Relaxed surfaces of MoP4 (C2/c)

Miller indices refer to the conventional cell with roughly a = 5.3 Å, b = 11.1 Å, c = 5.8 Å, beta = 110.5°. A slab's termination, or an adsorbate's site, needn't be the most stable one. Unless it was free, the lattice is the bulk crystal's, which may come from another functional.

A (13-1) slab (8 Mo and 32 P atoms), relaxed in PBEsol:
40
Lattice="6.3233 0 0 2.2166 8.7785 0 0 0 24.6294" pbc="T T F"
P 5.135 4.718 7.178
P 3.197 2.062 7.646
P 2.001 5.205 7.64
P 3.797 7.816 7.814
Mo 0.928 1.23 8.013
P 6.801 3.694 8.174
P 5.574 6.66 8.208
Mo 7.849 7.52 8.33
P 4.928 1.014 8.509
P 3.589 4.03 8.619
P 1.426 1.285 10.222
P 6.381 4.276 10.312
P 4.592 1.664 10.643
P 8.155 7.356 10.573
Mo 5.835 6.559 10.66
P 3.093 0.112 11.097
Mo 4.072 3.991 11.072
P 1.753 3.241 11.249
P 3.552 6.278 11.432
P 6.225 0.545 11.655
P 6.421 6.491 12.975
P 2.772 0.758 13.198
P 4.57 3.795 13.38
P 3.23 6.924 13.532
Mo 2.251 3.045 13.557
Mo 0.488 0.477 13.969
P 1.731 5.372 13.986
P 6.709 8.459 14.056
P 6.265 2.76 14.317
P 4.897 5.751 14.408
P 2.734 3.006 16.011
P 7.719 6.022 16.12
Mo 7.014 8.294 16.3
P 0.749 0.376 16.421
P 5.845 3.342 16.455
Mo 5.395 5.806 16.616
P 4.743 7.999 16.816
P 4.323 1.831 16.989
P 3.127 4.974 16.984
P 1.189 2.318 17.452

A (001) slab (6 Mo and 24 P atoms), relaxed in PBEsol:
30
Lattice="5.2934 0 0 -2.6467 5.5572 0 0 0 28.8453" pbc="T T F"
P 2.022 2.416 7.155
P -0.563 4.558 7.46
P 4.118 2.431 7.817
Mo 0.533 0.638 7.856
P 1.567 4.441 7.939
P 1.096 1.002 10.048
P 3.706 3.045 9.951
Mo 2.114 4.853 10.363
P 3.176 1.024 10.73
P 0.528 3.079 10.667
P 0.069 2.451 12.732
P 2.747 4.488 12.683
Mo 3.779 0.643 13.078
P 2.188 2.45 13.396
P -0.483 4.495 13.437
P 4.377 1.062 15.408
P 1.707 3.107 15.45
Mo 0.116 4.914 15.767
P -1.468 3.106 16.113
P 1.148 1.069 16.162
P 0.719 4.533 18.115
P 3.366 2.478 18.178
Mo 1.78 0.704 18.482
P 2.798 4.555 18.798
P 0.188 2.512 18.894
P 2.327 1.117 20.906
P -0.223 3.127 21.028
Mo -1.932 4.919 20.989
P 4.457 0.999 21.385
P 1.872 3.141 21.69

A (24-1) slab (12 Mo and 48 P atoms), relaxed in PBEsol:
60
Lattice="9.054 0 0 3.2279 9.2068 0 0 0 25.1116" pbc="T T F"
P 4.561 1.75 7.19
P 2.442 1.873 7.643
P 6.674 7.737 7.693
P 7.651 0.81 7.777
Mo 11.663 7.777 7.947
Mo 8.818 8.823 7.94
P 4.842 8.921 7.915
P 9.667 6.634 8.036
P 6.999 4.476 8.128
P 3.942 5.77 8.22
P 8.982 4.875 9.107
P 5.947 6.191 9.084
Mo 4.122 1.878 9.637
P 8.214 1.877 9.595
Mo 1.333 2.98 9.745
P 6.334 3.062 9.684
P 3.373 4.203 9.666
P 2.078 0.675 9.849
P 11.785 7.954 10.214
P 8.746 9.129 10.192
P 7.494 0.443 11.181
P 4.67 8.368 11.222
Mo 8.977 5.228 11.549
P 6.866 4.126 11.567
P 3.928 5.248 11.552
Mo 6.06 6.426 11.582
P 11.091 6.399 11.646
P 8.152 7.535 11.601
P 4.296 2.085 12.073
P 1.26 3.235 12.057
P 3.21 3.741 13.039
P 6.246 2.591 13.054
P 0.64 1.7 13.544
P 11.636 7.498 13.511
Mo 4.674 8.607 13.529
P 8.697 8.633 13.465
P 3.578 0.578 13.56
Mo 7.583 0.598 13.562
P 9.066 5.383 13.931
P 6.064 6.665 13.89
P 11.042 5.904 14.92
P 8.003 7.079 14.898
P 5.428 5.15 15.262
P 4.133 1.623 15.446
P 1.171 2.764 15.428
Mo 6.173 2.846 15.366
Mo 3.383 3.948 15.475
P 8.346 3.949 15.517
P 7.578 0.951 16.004
P 4.787 8.842 16.028
P 3.564 0.056 16.891
P 0.507 1.35 16.984
P 10.121 8.399 17.076
P 5.892 6.112 17.197
Mo 10.97 6.21 17.172
Mo 8.125 7.255 17.164
P 8.909 5.016 17.334
P 4.06 7.296 17.419
P 5.064 3.952 17.469
P 2.945 4.076 17.922

A (221) slab (12 Mo and 48 P atoms), relaxed in PBEsol:
60
Lattice="6.1553 0 0 2.1396 13.7203 0 0 0 27.5125" pbc="T T F"
P 5.213 0.385 7.557
P 3.731 13.185 8.378
P 2.455 2.632 8.783
P 5.03 4.353 8.896
Mo 6.141 12.681 8.914
P 3.546 5.94 9.003
P 2.151 11.96 9.253
Mo 4.701 1.879 9.392
P 0.911 1.243 9.519
P 5.433 8.491 9.612
P 5.258 10.675 10.184
P 6.825 4.699 10.379
Mo 3.13 4.159 10.665
P 3.821 0.26 10.826
P 1.35 7.953 10.792
P 3.146 11.022 10.946
Mo 3.773 7.154 11.128
P 5.332 3.32 11.224
P 1.708 0.508 11.481
P 6.071 6.443 11.525
P 6.076 10.186 12.173
P 2.118 2.511 12.262
Mo 2.212 9.482 12.49
P 2.969 5.534 12.675
P 6.869 13.349 12.747
P 4.46 8.759 12.849
Mo 2.953 12.551 12.953
P 6.225 2.793 13.108
P 5.272 11.889 13.321
P 7.018 5.821 13.431
P 1.277 7.9 14.082
P 3.023 1.831 14.192
P 2.07 10.927 14.405
Mo 5.342 1.17 14.56
P 3.835 4.961 14.664
P 1.426 0.371 14.766
P 5.326 8.187 14.837
Mo 6.083 4.238 15.023
P 2.219 3.534 15.339
P 6.177 11.209 15.251
P 2.224 7.277 15.988
P 6.587 13.212 16.031
P 2.963 10.4 16.288
Mo 4.522 6.567 16.384
P 5.149 2.698 16.567
P 6.945 5.767 16.72
P 4.474 13.46 16.686
Mo 5.165 9.561 16.848
P 1.47 9.021 17.134
P 3.037 3.045 17.329
P 2.862 5.23 17.901
P 7.384 12.477 17.993
Mo 3.594 11.841 18.12
P 6.144 1.76 18.26
P 4.749 7.781 18.509
Mo 2.154 1.039 18.598
P 3.265 9.367 18.617
P 5.84 11.088 18.729
P 4.564 0.536 19.134
P 3.082 13.335 19.956

A (110) slab (12 Mo and 48 P atoms), relaxed in PBEsol:
60
Lattice="5.7775 0 0 1.8533 12.1703 0 0 0 28.1883" pbc="T T F"
P 3.253 9.564 7.301
P 6.793 9.804 7.443
P 3.355 5.457 8.024
P 4.111 11.516 7.962
P 6.315 7.81 8.746
P 5.218 1.522 8.797
P 2.325 2.893 9.127
Mo 6.158 11.544 9.225
P 3.252 8.836 9.348
Mo 5.263 5.583 9.403
Mo 1.436 0.604 9.749
P 4.382 3.34 9.783
Mo 2.352 6.657 9.843
P 5.316 9.366 9.929
P 1.462 4.497 10.331
P 2.371 10.637 10.356
P 3.425 0.436 11.181
P 4.342 6.493 11.271
P 0.579 1.689 11.794
P 4.274 2.411 11.815
P 1.513 7.745 11.856
P 5.196 8.47 11.91
P 1.415 3.682 12.381
P 2.359 9.754 12.382
P 5.247 11.675 13.207
P 4.323 5.599 13.285
P 0.452 0.775 13.803
Mo 3.404 3.477 13.816
Mo 4.331 9.563 13.849
P 1.381 6.874 13.879
P 2.544 1.256 14.309
Mo 7.224 10.738 14.34
Mo 6.298 4.653 14.372
P 3.472 7.355 14.385
P 5.378 2.532 14.903
P 6.308 8.625 14.981
P 2.51 4.448 15.807
P 3.419 10.547 15.806
P 2.411 0.385 16.333
P 6.359 11.83 16.278
P 5.427 5.719 16.374
P 3.345 6.441 16.394
P 5.36 1.637 16.917
P 6.277 7.694 17.008
P 3.407 9.664 17.832
P 2.462 3.633 17.857
Mo 1.572 1.473 18.345
P 6.239 10.935 18.26
P 5.32 4.79 18.406
Mo 2.488 7.526 18.439
Mo 4.439 2.547 18.785
P 2.525 11.465 18.841
Mo 5.397 8.757 18.963
P 1.599 5.237 19.061
P 3.387 0.32 19.442
P 4.483 6.608 19.392
P 0.569 2.673 20.164
P 1.667 8.785 20.226
P 4.762 10.496 20.745
P 2.524 10.736 20.887

A (22-1) slab (10 Mo and 40 P atoms), relaxed in PBEsol:
50
Lattice="6.1553 0 0 0.5365 10.8821 0 0 0 26.0997" pbc="T T F"
P 4.486 3.35 7.396
P 4.648 10.216 7.731
P 2.849 6.543 7.959
Mo 2.252 4.334 8.12
P 6.574 9.226 8.167
P 2.251 1.958 8.497
P 6.075 4.455 8.6
P 4.366 1.414 8.735
Mo 0.617 6.856 8.697
P 4.484 7.269 9.242
P 3.676 9.338 9.571
P 3.191 4.455 10.217
P 1.394 1.036 10.251
Mo 1.349 9.557 10.325
P 5.29 3.71 10.531
P 1.46 7.156 10.801
Mo 5.335 1.328 11.019
P 3.563 6.444 11.121
P 5.254 9.853 11.074
P 3.026 1.571 11.694
P 2.248 3.607 12.057
P 0.565 6.224 12.605
P 2.291 9.649 12.565
Mo 6.088 3.864 12.748
P 4.385 8.94 12.879
P 6.186 1.448 13.221
Mo 4.483 6.523 13.351
P 2.125 0.739 13.534
P 3.851 4.164 13.494
P 2.167 6.781 14.043
P 1.389 8.816 14.405
P 5.317 0.535 15.026
P 0.853 3.943 14.979
Mo 5.236 9.059 15.081
P 2.956 3.232 15.298
P 5.281 6.678 15.569
Mo 3.066 0.83 15.774
P 3.022 9.351 15.849
P 1.225 5.932 15.883
P 0.739 1.049 16.529
P 6.087 3.118 16.858
Mo 3.799 3.532 17.403
P 6.205 8.974 17.364
P 4.496 5.932 17.499
P 2.165 8.43 17.602
P 3.997 1.162 17.933
Mo 2.164 6.054 17.98
P 1.567 3.844 18.14
P 5.923 0.172 18.369
P 6.085 7.038 18.704

A (151) slab (12 Mo and 48 P atoms), relaxed in PBEsol:
60
Lattice="9.1003 0 0 1.5388 9.6341 0 0 0 27.0664" pbc="T T F"
P 8.168 8.085 7.955
P 0.922 0.058 8.066
P 9.754 6.62 8.34
P 8.688 4.801 8.748
P 1.304 3.466 9.095
Mo 7.821 0.193 9.222
Mo 2.545 7.656 9.204
P 6.751 7.239 9.343
P 3.988 9.572 9.838
P 3.631 5.612 9.977
P 9.076 1.99 10.123
P 5.327 4.189 10.056
P 4.342 2.321 10.475
Mo 7.249 5.383 10.731
P 6.126 0.98 10.77
Mo 4.928 7.511 10.811
P 10.096 8.36 10.791
P 2.128 4.375 10.97
P 1.582 1.209 11.452
P 8.236 3.337 11.663
P 8.809 6.877 11.838
P 6.363 9.129 11.885
P 5.747 5.904 12.495
Mo 3.043 2.803 12.609
P 1.844 9.425 12.552
P 6.956 1.901 12.682
Mo 9.717 4.854 12.747
P 3.457 7.922 12.761
P 7.918 8.329 13.259
P 3.971 0.769 13.5
P 4.54 4.374 13.567
P 2.132 6.448 13.807
Mo 7.894 0.289 14.319
P 6.593 6.855 14.306
P 1.556 3.242 14.384
Mo 5.468 2.34 14.457
P 8.206 5.352 14.515
P 4.303 8.873 14.572
P 3.687 5.648 15.181
P 10.341 7.9 15.228
P 9.376 1.805 15.404
P 6.929 3.934 15.615
P 6.383 0.768 16.096
P 2.386 4.162 16.296
P 9.054 6.417 16.275
Mo 5.122 7.266 16.255
Mo 2.801 9.394 16.336
P 4.169 2.822 16.591
P 8.536 3.153 16.943
P 3.184 0.954 17.01
P 6.419 9.165 17.09
P 6.063 5.205 17.228
P 3.299 7.538 17.723
Mo 9.791 4.95 17.844
Mo 7.505 7.121 17.862
P 7.207 1.676 17.972
P 8.924 0.342 18.318
P 9.396 8.157 18.726
P 7.589 5.085 19
P 1.882 6.692 19.112

A (110) slab (6 Mo and 24 P atoms), relaxed in PBEsol with the first 10 atoms held:
30
Lattice="5.7775 0 0 0.9267 6.0852 0 0 0 27.6064" pbc="T T F"
P 0.584 1.677 11.818
P 4.267 2.389 11.842
P 1.427 3.658 12.4
P 4.315 5.597 13.265
P 0.451 0.776 13.837
Mo 3.406 3.477 13.832
P 2.546 1.269 14.351
Mo 6.295 4.654 14.357
P 5.386 2.533 14.923
P 2.497 4.472 15.788
P 2.324 3.542 7.286
P 5.875 3.796 7.443
P 3.19 5.5 7.935
P 5.354 1.702 8.672
Mo 5.222 5.483 9.215
P 2.318 2.782 9.325
Mo 1.452 0.58 9.808
P 4.399 3.297 9.86
P 1.405 4.546 10.372
P 3.44 0.403 11.217
P 5.43 5.724 16.331
P 2.414 0.371 16.379
P 5.399 1.607 16.939
P 2.446 3.628 17.825
Mo 1.604 1.47 18.432
P 5.322 4.853 18.367
Mo 4.45 2.623 18.739
P 1.601 5.252 19.026
P 3.555 0.538 19.387
P 0.615 2.894 20.075

A (021) slab (6 Mo and 24 P atoms), relaxed in PBEsol:
30
Lattice="5.2934 0 0 0.6238 7.757 0 0 0 26.2813" pbc="T T F"
P 0.387 2.095 7.338
P 2.34 2.017 8.191
P 5.102 3.887 8.485
P 1.641 5.016 8.518
Mo 4.156 0.773 8.848
P 1.076 6.812 9.678
Mo 3.202 3.524 9.793
P 3.224 7.361 10.154
P 4.751 1.974 10.734
P 3.75 5.46 11.156
P 1.543 2.545 11.299
P 0.533 5.931 11.663
P 2.084 0.567 12.126
Mo 2.149 4.474 12.627
P 4.198 1.019 12.652
P 3.742 2.962 13.629
Mo 1.122 7.264 13.654
P 0.563 3.415 14.155
P 2.738 5.807 14.618
P 1.104 1.436 14.983
P 4.813 6.278 15.126
P 3.189 2.008 15.547
P 5.34 4.377 16.127
Mo 4.738 0.457 16.489
P 2.195 4.926 16.604
Mo 3.784 3.208 17.434
P 2.838 0.094 17.796
P 1.63 6.722 17.764
P 0.306 1.964 18.09
P 2.26 1.886 18.944

A (131) slab (10 Mo and 40 P atoms), relaxed in PBEsol:
50
Lattice="7.782 0 0 3.1771 8.5277 0 0 0 27.7605" pbc="T T F"
P 5.875 0.347 7.462
P 5.702 3.525 8.237
P 3.937 2.422 8.889
P 5.683 7.031 8.852
Mo 7.017 1.594 8.986
Mo 4.434 0.12 9.369
P 3.882 8.33 9.6
P 2.698 3.998 9.802
P 5.461 5.06 9.769
P 8.792 6.612 9.86
P 8.672 2.89 10.438
P 2.477 0.124 10.818
P 5.815 1.247 10.913
P 2.857 6.927 10.998
Mo 6.728 6.52 11.224
Mo 4.031 4.946 11.695
P 7.977 4.487 11.855
P 1.802 1.683 12.11
P 5.11 2.883 12.267
P 6.849 0.003 12.41
P 8.145 7.547 13.027
P 2.045 4.716 13.082
P 5.383 6.104 13.236
P 7.033 3.14 13.369
Mo 3.162 2.721 13.715
Mo 0.44 1.107 14.046
P 4.35 0.688 14.392
P 9.177 6.252 14.524
P 6.415 4.809 14.734
P 4.733 7.64 14.678
P 4.535 3.825 15.351
P 6.273 0.945 15.494
P 1.8 2.145 15.651
P 6.583 7.869 15.905
Mo 10.53 7.41 16.066
Mo 7.832 5.836 16.537
P 5.568 2.581 16.847
P 3.922 5.429 16.763
P 8.906 3.704 16.943
P 2.711 0.938 17.322
P 5.769 5.744 17.901
P 9.099 7.295 17.992
P 4.081 8.358 17.958
P 2.897 4.025 18.161
Mo 6.949 3.708 18.392
Mo 4.366 2.234 18.775
P 7.447 1.407 18.871
P 8.877 5.325 18.908
P 5.682 0.303 19.523
P 5.508 3.481 20.299

A (11-1) slab (6 Mo and 24 P atoms), relaxed in PBEsol:
30
Lattice="6.1553 0 0 1.4063 6.165 0 0 0 26.0475" pbc="T T F"
P 4.473 4.533 7.194
P 2.154 2.591 7.342
P 4.274 2.409 7.765
Mo 2.227 4.963 8.228
P 1.418 1.031 8.716
P 6.072 4.982 8.698
Mo 5.293 1.079 9.532
P 5.3 3.503 10.153
P 3.15 4.273 10.153
P 3.012 1.043 10.295
P 2.255 2.744 11.492
P 6.159 0.369 11.667
P 3.517 5.769 11.721
Mo 6.095 2.764 12.211
P 3.857 2.741 13.035
P 6.714 5.011 13.013
Mo 4.476 4.988 13.837
P 0.899 1.983 14.326
P 3.006 1.218 14.38
P 2.161 5.008 14.555
P 6.153 0.544 15.752
P 1.266 3.479 15.894
P 5.271 4.249 15.894
Mo 3.872 0.508 16.516
P 1.592 0.556 17.332
P 4.499 2.77 17.349
Mo 2.189 2.789 17.819
P 6.297 5.343 18.282
P 2.262 5.161 18.705
P 6.098 3.219 18.854

A (12-1) slab (12 Mo and 48 P atoms), relaxed in PBEsol:
60
Lattice="6.3233 0 0 0.8477 14.3398 0 0 0 24.8501" pbc="T T F"
P 5.504 10.506 7.161
P 3.118 12.287 7.573
Mo 3.179 9.791 7.805
P 5.183 4.474 8.005
P 3.825 7.618 7.987
P 5.262 12.45 8.115
P 0.876 9.724 8.323
P 2.012 5.067 8.453
Mo 1.541 7.423 8.588
P 5.586 6.578 8.663
P 3.18 1.948 8.918
P 0.498 3.643 9.217
P 2.315 13.274 9.4
Mo 0.896 1.23 9.503
P 3.628 4.048 9.521
P 3.653 10.295 9.971
P 4.879 1.118 10.052
Mo 6.289 13.128 10.186
P 6.826 10.773 10.276
P 3.934 12.443 10.652
P 1.85 7.713 10.82
P 5.327 9.335 11.048
Mo 5.859 6.961 11.074
P 6.401 4.653 11.188
P 2.119 9.86 11.496
P 1.445 1.667 11.646
P 3.564 6.83 11.875
P 4.587 2.132 12.019
Mo 4.079 4.51 11.965
P 1.762 3.793 12.305
P 6.778 13.423 12.545
P 3.106 0.744 12.831
Mo 4.461 12.706 12.885
P 4.976 10.386 12.975
P 6.247 1.209 13.204
P 6.421 7.356 13.354
P 2.139 12.563 13.663
P 3.213 7.881 13.802
Mo 2.681 10.255 13.776
P 6.69 9.503 14.03
P 4.606 4.773 14.198
P 1.714 6.443 14.574
Mo 2.251 4.088 14.664
P 2.813 1.758 14.799
P 4.886 6.921 14.879
Mo 0.473 1.646 15.347
P 4.912 13.168 15.329
P 6.224 3.942 15.45
P 1.719 13.573 15.633
P 4.513 0.928 15.932
P 2.954 10.638 16.187
Mo 0.676 9.793 16.262
P 6.528 12.149 16.398
P 1.341 7.492 16.528
P 3.278 4.766 16.735
P 3.357 12.742 16.845
P 4.715 9.597 16.864
Mo 5.361 7.425 17.045
P 5.422 4.929 17.277
P 3.036 6.709 17.689
